Relaxed structures from a DFT study of these cases:
- an O vacancy with added H near the interface of amorphous Al2O3 on bixbyite In2O3(001)
- an O vacancy near the interface of amorphous Al2O3 on bixbyite In2O3(001)

They can include metastable forms and reference structures, such as a clean host or a free molecule. Learned potentials proposed many of the starting structures, and made any amorphous part.

A periodic cell (Al44HIn48O137, charge +3), relaxed in r2SCAN:
230
Lattice="10.1571 0 0 0 10.1571 0 0 0 26.5713" pbc="T T T"
O 6.515 4.044 0.118
O 1.99 4.553 0.273
O 3.89 9.482 0.347
In 2.7 7.776 0.922
In 0.096 4.989 1.03
In 0.232 9.836 1.038
In 7.895 2.707 1.083
In 7.6 7.764 1.118
In 5.31 0.58 1.222
In 2.718 2.8 1.206
In 5.347 5.44 1.228
O 9.329 1.245 2.079
O 1.209 6.443 2.132
O 6.31 9.102 2.137
O 4.215 4.047 2.226
O 4.013 6.811 2.346
O 1.733 9.173 2.418
O 3.681 1.342 2.545
O 8.764 4.144 2.461
O 6.791 6.348 2.52
O 9.079 8.665 2.46
O 6.523 1.75 2.611
O 1.405 3.632 2.678
In 7.834 0.127 3.274
In 2.663 5.256 3.27
In 9.986 2.682 3.62
In 0.495 7.772 3.609
In 5.52 7.763 3.649
In 4.93 2.673 3.72
In 2.673 0.163 3.964
In 7.804 5.228 4.012
O 8.735 1.273 4.846
O 1.345 1.706 4.8
O 6.451 3.675 4.807
O 9.128 6.813 4.781
O 4.029 8.732 4.836
O 6.807 9.206 4.848
O 3.666 4.144 4.897
O 1.748 6.356 4.878
O 9.214 4.031 5.245
O 6.332 6.445 5.245
O 1.272 9.114 5.225
O 4.103 1.341 5.297
In 0.127 0.506 6.145
In 7.793 7.789 6.144
In 2.675 2.734 6.155
In 7.786 2.694 6.175
In 5.235 4.871 6.174
In 0.168 5.59 6.164
In 2.664 7.778 6.192
In 5.263 9.981 6.179
O 6.354 1.35 7.195
O 1.275 4.079 7.197
O 4.088 6.388 7.153
O 9.203 9.135 7.174
O 1.672 1.326 7.506
O 6.792 4.112 7.541
O 8.752 6.364 7.54
O 9.098 1.742 7.635
O 6.462 8.745 7.606
O 4.004 3.649 7.71
O 1.363 6.84 7.659
O 3.719 9.166 7.747
In 7.778 0.176 8.386
In 2.681 5.258 8.409
In 4.991 7.637 8.573
In 5.581 2.695 8.715
In 0.473 2.755 8.693
In 9.954 7.789 8.705
In 2.538 0.217 8.978
In 7.795 5.211 9.034
O 6.443 6.752 9.813
O 3.962 1.551 9.896
O 9.121 3.678 9.863
O 1.404 8.794 9.882
O 8.745 9.206 9.932
O 6.796 1.304 9.962
O 1.74 4.184 9.991
O 3.66 6.572 9.958
O 1.206 1.407 10.307
O 6.347 4.029 10.309
O 9.238 6.446 10.318
In 7.762 7.726 11.238
In 2.636 2.697 11.327
In 7.806 2.73 11.279
In 0.115 4.865 11.303
In 5.248 5.586 11.282
In 2.461 7.68 11.334
In 0.089 10.044 11.293
In 5.212 0.795 11.363
O 5.846 8.994 11.622
H 5.161 8.337 11.839
O 4.112 4.041 12.162
O 9.188 1.404 12.395
O 1.149 6.412 12.433
O 8.704 4.153 12.63
O 6.717 6.455 12.64
O 8.977 8.816 12.616
O 1.645 9.2 12.604
O 6.476 1.762 12.704
O 1.33 3.661 12.73
O 3.993 6.95 12.652
O 3.621 1.317 12.819
In 2.687 5.249 13.438
In 7.732 0.182 13.527
In 0.308 7.791 13.845
In 9.986 2.778 13.949
In 4.896 2.704 13.963
In 7.822 5.307 14.169
In 5.331 7.585 14.198
In 2.494 0.093 14.296
O 6.922 8.876 14.742
O 3.762 4.191 14.814
O 8.854 6.989 14.865
O 4.094 9.049 15.023
O 1.032 1.487 15.084
O 6.689 3.532 15.103
O 8.652 1.117 15.233
O 5.808 1.174 15.203
O 9.293 4.18 15.33
O 6.045 6.029 15.308
O 2.274 6.329 15.296
O 0.999 9.05 15.326
Al 7.224 1.98 15.834
Al 7.962 8.1 15.945
Al 4.727 0.139 16.127
Al 10.11 0.205 16.112
O 3.318 1.2 16.197
Al 3.079 4.862 16.335
O 1.565 3.88 16.386
Al 6.069 4.658 16.367
Al 1.891 2.114 16.744
Al 10.156 4.724 16.758
Al 1.725 7.13 16.814
O 9.104 9.068 16.911
O 4.625 4.019 17.129
O 0.105 6.455 17.168
O 7.027 7.566 17.318
O 7.513 4.831 17.426
O 0.628 1.076 17.541
O 7.269 2.053 17.57
O 5.571 9.868 17.572
O 2.859 6.011 17.715
O 1.469 8.462 17.985
O 9.77 3.893 18.346
Al 7.605 6.31 18.402
Al 9.856 8.165 18.367
O 2.435 2.793 18.454
Al 8.016 3.4 18.501
Al 4.162 3.175 18.613
Al 5.845 8.266 18.594
Al 6.486 0.792 18.737
O 4.127 7.973 18.951
Al 0.763 0.722 19.3
O 4.98 1.762 19.364
Al 1.107 3.595 19.403
O 6.209 6.572 19.381
O 8.911 6.966 19.431
Al 2.592 8.704 19.354
Al 3.376 6.198 19.468
O 6.825 9.386 19.59
O 9.748 9.547 19.595
O 2.456 0.258 19.748
O 6.909 3.9 19.737
O 4.299 4.542 19.691
O 7.711 1.455 20.001
O 0.316 2.198 20.203
O 1.899 4.875 20.299
O 2.097 7.318 20.3
Al 5.96 5.314 20.616
Al 8.241 9.841 20.665
Al 3.95 0.997 20.79
Al 6.524 2.567 20.95
O 4.311 6.281 21.211
Al 8.59 6.792 21.262
O 3.124 2.471 21.519
Al 3.725 4.225 21.466
Al 9.325 2.279 21.632
O 5.568 1.221 21.733
O 7.332 5.684 21.73
Al 1.675 6.173 21.667
O 5.479 3.946 21.818
O 7.917 8.379 21.793
O 3.751 9.502 21.768
O 9.187 0.539 22.014
O 10.067 6.12 22.011
O 7.804 2.958 22.109
Al 4.016 7.731 22.21
O 0.198 3.406 22.547
O 2.549 4.677 22.742
O 1.505 0.977 22.941
Al 1.873 2.857 22.853
O 2.423 7.36 22.865
Al 6.962 4.237 23.101
Al 2.947 0 23.204
Al 6.968 8.297 23.345
Al 0.024 0.07 23.4
Al 9.968 4.971 23.422
Al 5.752 1.185 23.485
O 5.243 7.75 23.496
O 0.131 8.567 23.951
O 6.926 10.024 23.977
O 4.125 0.928 24.119
O 6.192 2.731 24.165
O 8.448 4.669 24.182
O 6.139 5.4 24.17
O 7.971 7.373 24.436
Al 1.774 7.713 24.54
O 1.718 3.138 24.632
O 0.877 5.881 24.572
O 2.507 9.362 24.661
O 9.518 1.056 24.779
Al 4.857 6.382 24.889
Al 2.365 4.877 25.145
Al 7.506 5.795 25.266
Al 7.949 0.357 25.368
O 4.147 4.609 25.35
O 3.16 6.83 25.446
Al 9.467 7.775 25.39
Al 0.496 2.248 25.569
Al 5.301 3.282 25.574
Al 3.249 0.481 25.745
O 6.044 6.758 26.294
O 0.894 8.082 26.332
O 8.629 9.152 26.306
O 4.248 2.017 26.433
O 1.615 1.172 26.54
O 6.968 1.177 26.515
O 8.809 6.346 26.545
O 9.625 3.232 26.552

A periodic cell (Al44HIn48O137, net moment 1 μB), relaxed in r2SCAN:
230
Lattice="10.1571 0 0 0 10.1571 0 0 0 26.5713" pbc="T T T"
O 6.495 4.044 0.106
O 1.964 4.521 0.251
O 3.882 9.478 0.332
In 2.683 7.773 0.939
In 7.878 2.702 1.1
In 0.089 4.968 1.067
In 7.603 7.761 1.134
In 0.218 9.837 1.054
In 5.295 0.575 1.235
In 2.709 2.795 1.224
In 5.353 5.442 1.254
O 9.317 1.248 2.075
O 1.208 6.444 2.125
O 6.306 9.099 2.13
O 4.205 4.039 2.219
O 4.011 6.805 2.336
O 1.728 9.174 2.405
O 3.667 1.339 2.538
O 8.743 4.141 2.463
O 6.797 6.346 2.518
O 9.079 8.665 2.454
O 6.509 1.747 2.605
O 1.375 3.643 2.666
In 7.827 0.127 3.307
In 2.66 5.253 3.306
In 0.487 7.766 3.634
In 4.92 2.672 3.747
In 9.978 2.679 3.661
In 5.517 7.764 3.675
In 2.667 0.16 3.985
In 7.797 5.227 4.045
O 1.347 1.707 4.814
O 6.449 3.671 4.812
O 9.116 6.813 4.785
O 4.01 8.733 4.81
O 6.796 9.198 4.848
O 8.739 1.273 4.856
O 3.659 4.133 4.896
O 1.733 6.359 4.877
O 9.211 4.032 5.247
O 6.326 6.438 5.238
O 1.257 9.114 5.213
O 4.099 1.334 5.286
In 0.139 0.501 6.197
In 2.678 2.717 6.205
In 7.781 2.697 6.218
In 5.23 4.871 6.213
In 0.159 5.588 6.207
In 2.656 7.784 6.218
In 7.782 7.785 6.183
In 5.245 9.977 6.209
O 4.082 6.402 7.147
O 6.344 1.358 7.195
O 1.267 4.058 7.206
O 9.195 9.124 7.184
O 8.741 6.363 7.549
O 1.7 1.292 7.552
O 9.11 1.735 7.641
O 6.794 4.12 7.555
O 6.436 8.746 7.611
O 4.014 3.651 7.695
O 1.348 6.828 7.659
O 3.689 9.172 7.692
In 7.769 0.173 8.412
In 2.676 5.245 8.436
In 4.937 7.667 8.623
In 0.483 2.727 8.746
In 5.566 2.688 8.771
In 9.958 7.788 8.758
In 2.605 0.2 9.071
In 7.781 5.238 9.077
O 6.425 6.83 9.841
O 3.998 1.621 9.933
O 9.113 3.67 9.875
O 3.657 6.483 9.939
O 1.38 8.783 9.897
O 8.747 9.219 9.947
O 6.774 1.269 9.964
O 1.73 4.143 9.996
O 1.228 1.384 10.35
O 6.355 4.063 10.299
O 9.198 6.445 10.333
H 4.006 9.204 10.629
In 7.777 2.719 11.284
In 0.131 4.882 11.307
In 5.251 5.61 11.284
In 2.652 7.817 11.332
In 7.742 7.794 11.286
In 0.11 10.017 11.324
In 5.19 0.558 11.377
In 2.666 2.678 11.351
O 4.129 4.035 12.157
O 6.256 9.133 12.212
O 1.226 6.442 12.342
O 9.165 1.38 12.389
O 8.739 4.128 12.645
O 6.792 6.38 12.611
O 6.415 1.825 12.655
O 4.019 6.878 12.679
O 9.084 8.777 12.659
O 1.668 9.202 12.674
O 1.345 3.652 12.757
O 3.615 1.311 12.855
In 7.664 0.134 13.442
In 2.717 5.267 13.382
In 0.386 7.74 13.822
In 4.914 2.748 13.88
In 9.978 2.737 13.931
In 5.5 7.74 13.946
In 7.858 5.315 14.158
In 2.551 0.07 14.303
O 3.8 4.251 14.811
O 8.901 6.988 14.884
O 6.967 8.959 14.884
O 4.149 9.038 15.005
O 1.051 1.42 15.09
O 6.706 3.572 15.096
O 8.669 1.125 15.211
O 5.793 1.236 15.21
O 2.125 6.3 15.239
O 9.328 4.173 15.344
O 6.084 6.141 15.258
O 1.097 8.912 15.454
Al 7.242 2.001 15.795
Al 7.991 8.083 15.961
Al 4.77 0.132 16.098
Al 10.126 0.182 16.105
O 3.334 1.163 16.264
Al 6.028 4.743 16.274
Al 3.048 4.935 16.285
O 1.592 3.877 16.416
Al 1.908 2.096 16.732
Al 0.046 4.781 16.729
Al 1.674 7.314 16.67
O 9.128 9.068 16.935
O 4.623 4.091 17.118
O 0.113 6.513 17.202
O 7.465 4.875 17.397
O 7.054 7.599 17.36
O 0.623 1.085 17.539
O 7.296 2.06 17.558
O 2.854 6.13 17.633
O 5.574 9.89 17.587
O 1.464 8.512 18.026
O 9.761 3.938 18.321
Al 7.999 3.467 18.42
Al 7.591 6.32 18.407
Al 9.867 8.136 18.369
O 2.447 2.78 18.466
Al 4.168 3.199 18.562
Al 5.85 8.291 18.584
Al 6.51 0.809 18.719
O 4.138 7.997 18.983
Al 0.756 0.706 19.277
O 5.008 1.809 19.373
Al 1.093 3.591 19.358
Al 3.356 6.222 19.396
O 6.205 6.591 19.4
Al 2.597 8.72 19.36
O 8.902 6.953 19.452
O 6.817 9.402 19.603
O 9.742 9.535 19.614
O 6.926 3.908 19.719
O 4.284 4.566 19.655
O 2.457 0.274 19.763
O 7.717 1.445 20.032
O 0.303 2.194 20.171
O 1.879 4.881 20.254
O 2.1 7.324 20.298
Al 5.943 5.315 20.598
Al 8.236 9.833 20.663
Al 3.937 1.016 20.771
Al 6.495 2.567 20.915
O 4.29 6.266 21.212
Al 8.57 6.784 21.258
Al 3.696 4.246 21.422
O 3.106 2.482 21.505
Al 9.272 2.27 21.568
Al 1.662 6.169 21.641
O 5.543 1.224 21.729
O 7.312 5.677 21.731
O 5.452 3.945 21.786
O 7.902 8.372 21.797
O 3.743 9.499 21.764
O 9.173 0.539 22.015
O 10.054 6.117 22.001
O 7.766 2.951 22.1
Al 3.995 7.724 22.194
O 0.157 3.393 22.502
O 2.503 4.682 22.693
Al 1.836 2.86 22.812
O 1.497 0.975 22.929
O 2.403 7.359 22.858
Al 6.942 4.238 23.083
Al 2.939 -0.001 23.195
Al 6.95 8.295 23.343
Al 0.012 0.079 23.395
Al 9.957 4.956 23.404
Al 5.74 1.189 23.475
O 5.225 7.747 23.485
O 0.113 8.574 23.944
O 6.911 10.025 23.972
O 4.116 0.925 24.112
O 6.171 2.736 24.155
O 8.433 4.669 24.167
O 6.127 5.399 24.159
O 7.955 7.371 24.431
Al 1.759 7.712 24.537
O 1.673 3.149 24.591
O 0.859 5.876 24.555
O 2.497 9.361 24.65
O 9.503 1.062 24.773
Al 4.836 6.365 24.885
Al 2.336 4.874 25.137
O 4.117 4.592 25.293
Al 7.49 5.791 25.265
Al 7.936 0.359 25.367
O 3.141 6.818 25.437
Al 9.452 7.774 25.388
Al 0.48 2.257 25.567
Al 5.279 3.28 25.568
Al 3.237 0.482 25.742
O 6.024 6.742 26.282
O 0.884 8.076 26.313
O 8.616 9.152 26.297
O 4.232 2.017 26.423
O 1.605 1.177 26.518
O 6.949 1.183 26.502
O 9.599 3.234 26.543
O 8.796 6.344 26.537

A periodic cell (Al44HIn48O137, charge +2, net moment 1 μB), relaxed in r2SCAN:
230
Lattice="10.1571 0 0 0 10.1571 0 0 0 26.5713" pbc="T T T"
O 6.506 4.042 0.115
O 1.98 4.54 0.266
O 3.887 9.48 0.343
In 2.693 7.774 0.927
In 0.092 4.98 1.044
In 0.226 9.835 1.042
In 7.889 2.704 1.089
In 7.601 7.762 1.121
In 5.304 0.579 1.226
In 2.714 2.797 1.211
In 5.348 5.439 1.236
O 9.325 1.244 2.078
O 1.208 6.442 2.13
O 6.31 9.101 2.131
O 4.211 4.043 2.222
O 4.012 6.806 2.339
O 1.729 9.172 2.411
O 3.675 1.341 2.541
O 8.756 4.141 2.464
O 6.794 6.346 2.517
O 9.079 8.663 2.458
O 6.517 1.747 2.611
O 1.393 3.633 2.674
In 7.833 0.125 3.286
In 2.661 5.252 3.282
In 9.984 2.678 3.637
In 0.492 7.769 3.618
In 4.925 2.673 3.73
In 5.52 7.763 3.652
In 2.67 0.16 3.969
In 7.802 5.226 4.024
O 8.741 1.27 4.849
O 1.347 1.705 4.809
O 6.45 3.673 4.809
O 9.124 6.81 4.784
O 4.021 8.731 4.808
O 6.803 9.201 4.844
O 3.661 4.138 4.894
O 1.743 6.356 4.875
O 9.214 4.03 5.246
O 6.33 6.441 5.236
O 1.265 9.112 5.216
O 4.102 1.337 5.288
In 0.137 0.503 6.171
In 2.679 2.722 6.178
In 7.786 2.691 6.189
In 5.231 4.876 6.186
In 0.167 5.587 6.18
In 2.666 7.779 6.196
In 7.785 7.785 6.158
In 5.253 9.975 6.185
O 6.351 1.351 7.186
O 1.272 4.066 7.2
O 4.093 6.4 7.155
O 9.196 9.129 7.173
O 1.69 1.303 7.535
O 6.797 4.116 7.541
O 8.746 6.362 7.541
O 9.104 1.734 7.635
O 6.447 8.741 7.603
O 4.014 3.656 7.686
O 1.359 6.83 7.652
O 3.697 9.17 7.685
In 7.769 0.168 8.393
In 2.682 5.25 8.417
In 4.954 7.668 8.608
In 0.481 2.735 8.715
In 5.58 2.701 8.723
In 9.956 7.789 8.716
In 2.583 0.2 9.028
In 7.79 5.219 9.049
O 6.438 6.791 9.837
O 3.97 1.634 9.889
O 9.119 3.668 9.867
O 1.366 8.791 9.884
O 8.735 9.201 9.94
O 6.786 1.294 9.953
O 1.733 4.162 9.989
O 3.66 6.51 9.955
O 1.211 1.397 10.332
O 6.36 4.041 10.302
O 9.234 6.429 10.312
In 5.176 0.72 11.332
In 2.641 2.693 11.339
In 7.796 2.718 11.281
In 0.129 4.864 11.302
In 5.256 5.584 11.281
In 7.796 7.713 11.262
In 2.545 7.761 11.323
In 0.087 10.036 11.302
H 5.291 8.369 11.821
O 6.008 9.026 11.882
O 4.127 4.032 12.164
O 9.173 1.393 12.401
O 1.194 6.433 12.373
O 8.721 4.136 12.636
O 6.75 6.417 12.643
O 9.003 8.806 12.643
O 6.445 1.748 12.672
O 1.337 3.66 12.748
O 4.026 6.938 12.659
O 1.628 9.205 12.651
O 3.612 1.315 12.838
In 2.705 5.262 13.401
In 7.704 0.168 13.511
In 0.351 7.763 13.836
In 4.902 2.716 13.931
In 9.988 2.755 13.948
In 7.844 5.299 14.17
In 5.379 7.604 14.163
In 2.522 0.072 14.303
O 3.792 4.236 14.807
O 6.939 8.885 14.781
O 8.881 6.984 14.867
O 4.111 9.031 15.048
O 1.034 1.43 15.085
O 6.696 3.532 15.1
O 8.659 1.104 15.23
O 5.809 1.183 15.202
O 2.194 6.319 15.244
O 9.311 4.172 15.34
O 6.077 6.055 15.313
O 1.075 8.941 15.423
Al 7.234 1.976 15.826
Al 7.981 8.086 15.95
Al 4.742 0.139 16.127
Al 10.132 0.176 16.12
O 3.326 1.192 16.219
Al 6.053 4.667 16.341
Al 3.059 4.903 16.306
O 1.578 3.875 16.388
Al 1.898 2.107 16.745
Al 0.026 4.755 16.748
Al 1.694 7.256 16.712
O 9.115 9.062 16.92
O 4.614 4.038 17.123
O 0.111 6.49 17.176
O 7.039 7.582 17.333
O 7.494 4.843 17.417
O 0.628 1.076 17.543
O 7.28 2.055 17.57
O 5.575 9.88 17.582
O 2.854 6.089 17.653
O 1.463 8.493 18.012
O 9.77 3.915 18.334
Al 7.596 6.313 18.402
Al 9.864 8.143 18.374
O 2.434 2.787 18.459
Al 8.013 3.427 18.473
Al 4.159 3.183 18.595
Al 5.847 8.276 18.594
Al 6.495 0.799 18.738
O 4.131 7.987 18.967
Al 0.756 0.711 19.295
O 4.989 1.782 19.37
Al 1.098 3.591 19.388
Al 3.357 6.211 19.423
O 6.206 6.581 19.387
O 8.905 6.953 19.44
Al 2.594 8.713 19.361
O 6.82 9.391 19.6
O 9.74 9.538 19.605
O 6.916 3.904 19.731
O 4.289 4.557 19.668
O 2.455 0.268 19.759
O 7.711 1.451 20.019
O 0.304 2.195 20.189
O 1.889 4.881 20.273
O 2.095 7.322 20.298
Al 5.949 5.317 20.607
Al 8.237 9.836 20.667
Al 3.942 1.006 20.785
Al 6.509 2.568 20.938
O 4.298 6.274 21.21
Al 8.58 6.786 21.261
Al 3.709 4.241 21.444
O 3.113 2.48 21.51
Al 9.3 2.275 21.608
O 5.554 1.224 21.733
O 7.319 5.682 21.732
Al 1.669 6.173 21.655
O 5.464 3.947 21.802
O 7.91 8.373 21.797
O 3.747 9.5 21.767
O 9.18 0.538 22.017
O 10.061 6.117 22.007
O 7.785 2.956 22.107
Al 4.007 7.727 22.201
O 0.179 3.399 22.529
O 2.524 4.682 22.718
Al 1.857 2.859 22.835
O 1.503 0.976 22.938
O 2.414 7.361 22.862
Al 6.952 4.239 23.093
Al 2.943 10.154 23.202
Al 6.96 8.295 23.345
Al 0.021 0.073 23.399
Al 9.965 4.964 23.415
Al 5.746 1.186 23.482
O 5.234 7.747 23.492
O 0.124 8.569 23.95
O 6.918 10.024 23.977
O 4.121 0.925 24.118
O 6.182 2.733 24.161
O 8.442 4.67 24.176
O 6.133 5.398 24.168
O 7.964 7.373 24.436
Al 1.768 7.712 24.538
O 1.699 3.144 24.615
O 0.869 5.88 24.568
O 2.502 9.361 24.66
O 9.512 1.058 24.778
Al 4.848 6.377 24.887
Al 2.352 4.877 25.144
O 4.134 4.603 25.329
Al 7.5 5.793 25.265
Al 7.944 0.356 25.368
O 3.152 6.826 25.445
Al 9.462 7.773 25.389
Al 0.49 2.252 25.567
Al 5.291 3.282 25.571
Al 3.244 0.481 25.744
O 6.036 6.752 26.29
O 0.889 8.08 26.327
O 8.624 9.151 26.303
O 4.242 2.017 26.429
O 1.61 1.175 26.532
O 6.962 1.178 26.512
O 9.615 3.232 26.549
O 8.804 6.343 26.543

A periodic cell (Al44HIn48O137, charge +3), relaxed in r2SCAN:
230
Lattice="10.1571 0 0 0 10.1571 0 0 0 26.5713" pbc="T T T"
O 6.517 4.05 0.111
O 1.991 4.556 0.275
O 3.893 9.489 0.344
In 2.702 7.783 0.922
In 0.098 4.995 1.034
In 0.234 9.841 1.039
In 7.897 2.712 1.082
In 7.607 7.769 1.117
In 5.312 0.586 1.222
In 2.722 2.803 1.208
In 5.354 5.445 1.227
O 9.331 1.25 2.077
O 1.212 6.45 2.131
O 6.316 9.108 2.136
O 4.222 4.05 2.222
O 4.019 6.816 2.339
O 1.737 9.178 2.417
O 3.687 1.348 2.544
O 8.767 4.147 2.462
O 6.8 6.351 2.516
O 9.085 8.669 2.461
O 6.528 1.755 2.612
O 1.408 3.637 2.678
In 7.838 0.129 3.277
In 2.67 5.261 3.267
In 9.991 2.683 3.621
In 0.502 7.777 3.615
In 5.529 7.767 3.645
In 4.936 2.68 3.723
In 2.683 0.163 3.964
In 7.81 5.229 4.015
O 8.744 1.271 4.848
O 1.352 1.706 4.797
O 6.455 3.68 4.815
O 9.135 6.815 4.786
O 4.038 8.734 4.82
O 3.672 4.154 4.893
O 1.761 6.361 4.875
O 6.815 9.206 4.855
O 9.22 4.029 5.246
O 6.34 6.445 5.235
O 1.285 9.111 5.229
O 4.112 1.341 5.295
In 0.139 0.503 6.145
In 2.683 2.735 6.149
In 7.79 2.689 6.174
In 5.236 4.893 6.181
In 0.183 5.587 6.157
In 2.695 7.775 6.195
In 7.787 7.781 6.155
In 5.263 9.973 6.185
O 6.359 1.347 7.198
O 1.282 4.075 7.194
O 4.126 6.421 7.189
O 9.211 9.131 7.178
O 1.679 1.324 7.507
O 6.801 4.108 7.543
O 8.765 6.362 7.539
O 9.099 1.73 7.639
O 1.387 6.828 7.647
O 6.459 8.736 7.623
O 4.02 3.657 7.68
O 3.714 9.18 7.72
In 7.779 0.156 8.381
In 2.705 5.248 8.406
In 0.482 2.742 8.687
In 5.581 2.695 8.703
In 4.969 7.7 8.674
In 9.999 7.791 8.68
In 2.568 0.223 8.98
In 7.811 5.197 9.023
O 3.958 1.632 9.865
O 9.124 3.649 9.87
O 6.487 6.776 9.858
O 1.426 8.789 9.877
O 8.755 9.179 9.945
O 6.786 1.257 9.969
O 1.743 4.147 9.976
O 3.673 6.451 9.972
O 1.22 1.389 10.313
O 6.37 4.017 10.311
O 9.313 6.398 10.27
O 4.646 8.951 10.817
In 7.923 7.628 11.227
In 5.159 0.769 11.32
In 2.647 2.697 11.315
In 7.808 2.692 11.273
In 0.151 4.836 11.293
In 5.263 5.565 11.282
In 2.575 7.735 11.317
In 0.13 10.024 11.292
H 5.014 8.294 11.427
O 4.159 3.994 12.177
O 9.219 1.403 12.4
O 1.189 6.415 12.381
O 8.688 4.16 12.617
O 6.723 6.561 12.621
O 9.021 8.796 12.62
O 1.657 9.182 12.629
O 6.471 1.635 12.679
O 1.341 3.652 12.732
O 4.005 6.87 12.69
O 3.614 1.312 12.821
In 2.696 5.244 13.416
In 7.812 0.173 13.538
In 4.887 2.695 13.95
In 0.393 7.74 13.861
In 9.996 2.786 13.955
In 7.837 5.321 14.162
In 5.31 7.574 14.202
In 2.493 0.094 14.297
O 6.918 8.877 14.708
O 3.766 4.21 14.814
O 8.872 7.004 14.843
O 4.093 9.046 15.028
O 1.024 1.472 15.085
O 6.69 3.524 15.076
O 8.654 1.119 15.247
O 5.79 1.183 15.209
O 9.297 4.195 15.32
O 6.069 6.019 15.278
O 2.204 6.343 15.258
O 1.025 9.023 15.365
Al 7.213 1.976 15.83
Al 7.963 8.101 15.926
Al 4.718 0.144 16.13
Al 10.12 0.194 16.125
O 3.306 1.197 16.198
Al 6.063 4.649 16.345
Al 3.061 4.87 16.324
O 1.556 3.88 16.376
Al 1.885 2.116 16.749
Al 10.154 4.739 16.754
Al 1.702 7.173 16.784
O 9.094 9.069 16.905
O 4.619 4.027 17.121
O 0.092 6.47 17.165
O 7.017 7.568 17.294
O 7.505 4.833 17.408
O 0.623 1.08 17.545
O 7.26 2.059 17.565
O 5.571 9.872 17.567
O 2.852 6.043 17.677
O 1.454 8.475 17.993
O 9.763 3.9 18.335
O 2.43 2.802 18.447
Al 7.596 6.314 18.385
Al 9.845 8.167 18.37
Al 8.009 3.408 18.492
Al 4.158 3.182 18.605
Al 5.839 8.27 18.586
Al 6.48 0.797 18.735
O 4.119 7.982 18.94
Al 0.754 0.725 19.305
O 4.973 1.767 19.357
Al 1.099 3.601 19.396
Al 3.359 6.206 19.449
O 6.201 6.578 19.363
O 8.897 6.969 19.423
Al 2.588 8.714 19.353
O 6.82 9.388 19.584
O 9.736 9.552 19.595
O 2.449 0.268 19.747
O 6.902 3.909 19.726
O 4.289 4.553 19.678
O 7.702 1.46 19.996
O 0.308 2.206 20.198
O 1.888 4.893 20.272
O 2.093 7.328 20.296
Al 5.954 5.327 20.606
Al 8.232 9.848 20.664
Al 3.946 1.005 20.787
Al 6.52 2.577 20.943
O 4.309 6.29 21.2
Al 8.585 6.799 21.257
O 3.12 2.481 21.509
Al 3.724 4.234 21.456
Al 9.322 2.288 21.631
O 5.565 1.231 21.727
O 7.325 5.693 21.72
Al 1.672 6.18 21.66
O 5.475 3.956 21.807
O 7.912 8.385 21.79
O 3.749 9.509 21.762
O 9.183 0.548 22.011
O 10.063 6.127 22.005
O 7.801 2.969 22.1
Al 4.014 7.737 22.204
O 0.195 3.413 22.542
O 2.539 4.688 22.717
Al 1.871 2.867 22.846
O 1.505 0.986 22.936
O 2.421 7.367 22.86
Al 6.96 4.247 23.095
Al 2.946 0.006 23.201
Al 6.966 8.305 23.344
Al 0.024 0.078 23.397
Al 9.969 4.979 23.419
Al 5.751 1.193 23.48
O 5.241 7.758 23.491
O 0.131 8.576 23.948
O 6.925 10.033 23.974
O 4.124 0.936 24.113
O 6.191 2.741 24.157
O 8.447 4.678 24.175
O 6.139 5.41 24.164
O 7.971 7.382 24.433
Al 1.775 7.72 24.537
O 1.718 3.151 24.625
O 0.879 5.888 24.567
O 2.509 9.368 24.658
O 9.518 1.066 24.775
Al 4.856 6.388 24.886
Al 2.363 4.887 25.152
O 4.146 4.614 25.338
Al 7.505 5.803 25.263
Al 7.95 0.365 25.366
O 3.159 6.835 25.444
Al 9.468 7.783 25.388
Al 0.499 2.258 25.567
Al 5.3 3.288 25.569
Al 3.251 0.488 25.743
O 6.045 6.763 26.289
O 0.895 8.089 26.328
O 8.63 9.16 26.304
O 4.25 2.023 26.429
O 1.617 1.18 26.535
O 6.968 1.185 26.511
O 9.626 3.24 26.549
O 8.811 6.352 26.541
